Relaxed crystal structures

LaScCu2 (P4/mmm), relaxed in r2SCAN:
{"group": "P4/mmm", "cell": {"a": 3.37, "c": 7.096}, "sites": [["Sc", "1a", 0, 0, 0], ["La", "1b", 0, 0, 0.5], ["Cu", "2h", 0.5, 0.5, 0.1956]]}

BaSc2Cu3 (I4/mmm), relaxed in r2SCAN:
{"group": "I4/mmm", "cell": {"a": 4.573, "c": 29.473}, "sites": [["Cu", "4c", 0, 0.5, 0], ["Sc", "4e", 0, 0, 0.0545], ["Sc", "4e", 0, 0, 0.4437], ["Cu", "8g", 0, 0.5, 0.1032], ["Ba", "4e", 0, 0, 0.1834]]}

Ba2Sc2Cu7 (P-3m1), relaxed in r2SCAN:
{"group": "P-3m1", "cell": {"a": 4.94, "c": 13.032}, "sites": [["Cu", "1a", 0, 0, 0], ["Sc", "2d", "1/3", "2/3", 0.0477], ["Cu", "6i", 0.8319, 0.1681, 0.1523], ["Ba", "2d", "1/3", "2/3", 0.3326]]}

Ba2Sc4Cu11 (P-3m1), relaxed in r2SCAN:
{"group": "P-3m1", "cell": {"a": 4.957, "c": 17.163}, "sites": [["Cu", "3e", 0.5, 0, 0], ["Sc", "2c", 0, 0, 0.0901], ["Cu", "2d", "1/3", "2/3", 0.117], ["Sc", "2d", "2/3", "1/3", 0.1565], ["Cu", "6i", 0.1663, 0.8337, 0.2357], ["Ba", "2d", "2/3", "1/3", 0.3712]]}

BaSc2Cu7 (R-3m), relaxed in r2SCAN:
{"group": "R-3m", "cell": {"a": 4.932, "c": 27.304}, "sites": [["Cu", "3a", 0, 0, 0], ["Sc", "6c", "1/3", "2/3", 0.0239], ["Cu", "18h", 0.8316, 0.1684, 0.0723], ["Ba", "3b", 0, 0, 0.5]]}

SrSc2Cu7 (R-3m), relaxed in r2SCAN:
{"group": "R-3m", "cell": {"a": 4.901, "c": 26.43}, "sites": [["Cu", "3a", 0, 0, 0], ["Sc", "6c", "1/3", "2/3", 0.0251], ["Cu", "18h", 0.8317, 0.1683, 0.0755], ["Sr", "3b", 0, 0, 0.5]]}

BaScCu8 (P6/mmm), relaxed in r2SCAN:
{"group": "P6/mmm", "cell": {"a": 4.816, "c": 8.969}, "sites": [["Sc", "1a", 0, 0, 0], ["Cu", "2c", "1/3", "2/3", 0], ["Cu", "6i", 0.5, 0, 0.2237], ["Ba", "1b", 0, 0, 0.5]]}

BaScCu8 (R3m), relaxed in r2SCAN:
{"group": "R3m", "cell": {"a": 4.793, "c": 26.686}, "sites": [["Cu", "3a", 0, 0, 0], ["Sc", "3a", "1/3", "2/3", 0.0179], ["Cu", "3a", "2/3", "1/3", -0.0216], ["Cu", "9b", 0.8315, 0.1685, 0.0744], ["Cu", "9b", 0.1677, 0.8323, -0.0729], ["Ba", "3a", 0, 0, 0.5046]]}

BaScCu8 (R-3m), no spin, relaxed in r2SCAN:
{"group": "R-3m", "cell": {"a": 4.79, "c": 52.462}, "sites": [["Cu", "9e", 0.5, 0, 0], ["Sc", "6c", 0, 0, 0.0311], ["Cu", "6c", "2/3", "1/3", 0.0387], ["Cu", "6c", "1/3", "2/3", 0.0494], ["Cu", "18h", 0.8339, 0.1661, 0.0764], ["Ba", "6c", "1/3", "2/3", 0.1207], ["Cu", "9d", 0.5, 0, 0.5]]}

BaScCu8 (R-3m), no spin, relaxed in r2SCAN:
{"group": "R-3m", "cell": {"a": 4.796, "c": 53.075}, "sites": [["Cu", "9e", 0.5, 0, 0], ["Cu", "6c", 0, 0, 0.0246], ["Cu", "6c", "2/3", "1/3", 0.0371], ["Sc", "6c", "1/3", "2/3", 0.0463], ["Cu", "18h", 0.8358, 0.1642, 0.0744], ["Ba", "6c", "1/3", "2/3", 0.1219], ["Cu", "9d", 0.5, 0, 0.5]]}

Ba2Sc2Cu13 (P-3m1), relaxed in r2SCAN:
{"group": "P-3m1", "cell": {"a": 4.813, "c": 16.66}, "sites": [["Cu", "3e", 0.5, 0, 0], ["Sc", "2c", 0, 0, 0.0978], ["Cu", "2d", "1/3", "2/3", 0.121], ["Cu", "2d", "2/3", "1/3", 0.15], ["Cu", "6i", 0.1666, 0.8334, 0.2397], ["Ba", "2d", "2/3", "1/3", 0.3681]]}

Ba2Sc2Cu13 (P3m1), relaxed in r2SCAN:
{"group": "P3m1", "cell": {"a": 4.824, "c": 16.739}, "sites": [["Cu", "3d", 0.5012, 0.4988, 0], ["Sc", "1a", 0, 0, 0.0867], ["Cu", "1b", "1/3", "2/3", 0.1178], ["Cu", "1c", "2/3", "1/3", 0.1445], ["Cu", "3d", 0.1657, 0.8343, 0.2332], ["Ba", "1c", "2/3", "1/3", 0.3613], ["Cu", "1a", 0, 0, 0.9148], ["Cu", "1c", "2/3", "1/3", 0.8829], ["Sc", "1b", "1/3", "2/3", 0.8574], ["Cu", "3d", 0.8354, 0.1646, 0.7646], ["Ba", "1b", "1/3", "2/3", 0.627]]}

Ba2Sc2Cu13 (R3m), relaxed in r2SCAN:
{"group": "R3m", "cell": {"a": 4.823, "c": 50.291}, "sites": [["Cu", "9b", 0.5017, 0.4983, 0], ["Sc", "3a", 0, 0, 0.0286], ["Cu", "3a", "1/3", "2/3", 0.0398], ["Cu", "3a", "2/3", "1/3", 0.0466], ["Cu", "9b", 0.1652, 0.8348, 0.0779], ["Ba", "3a", "2/3", "1/3", 0.1199], ["Cu", "3a", 0, 0, -0.0284], ["Cu", "3a", "1/3", "2/3", -0.039], ["Sc", "3a", "2/3", "1/3", -0.0477], ["Cu", "9b", 0.1644, 0.8356, -0.0784], ["Ba", "3a", "2/3", "1/3", -0.1244]]}
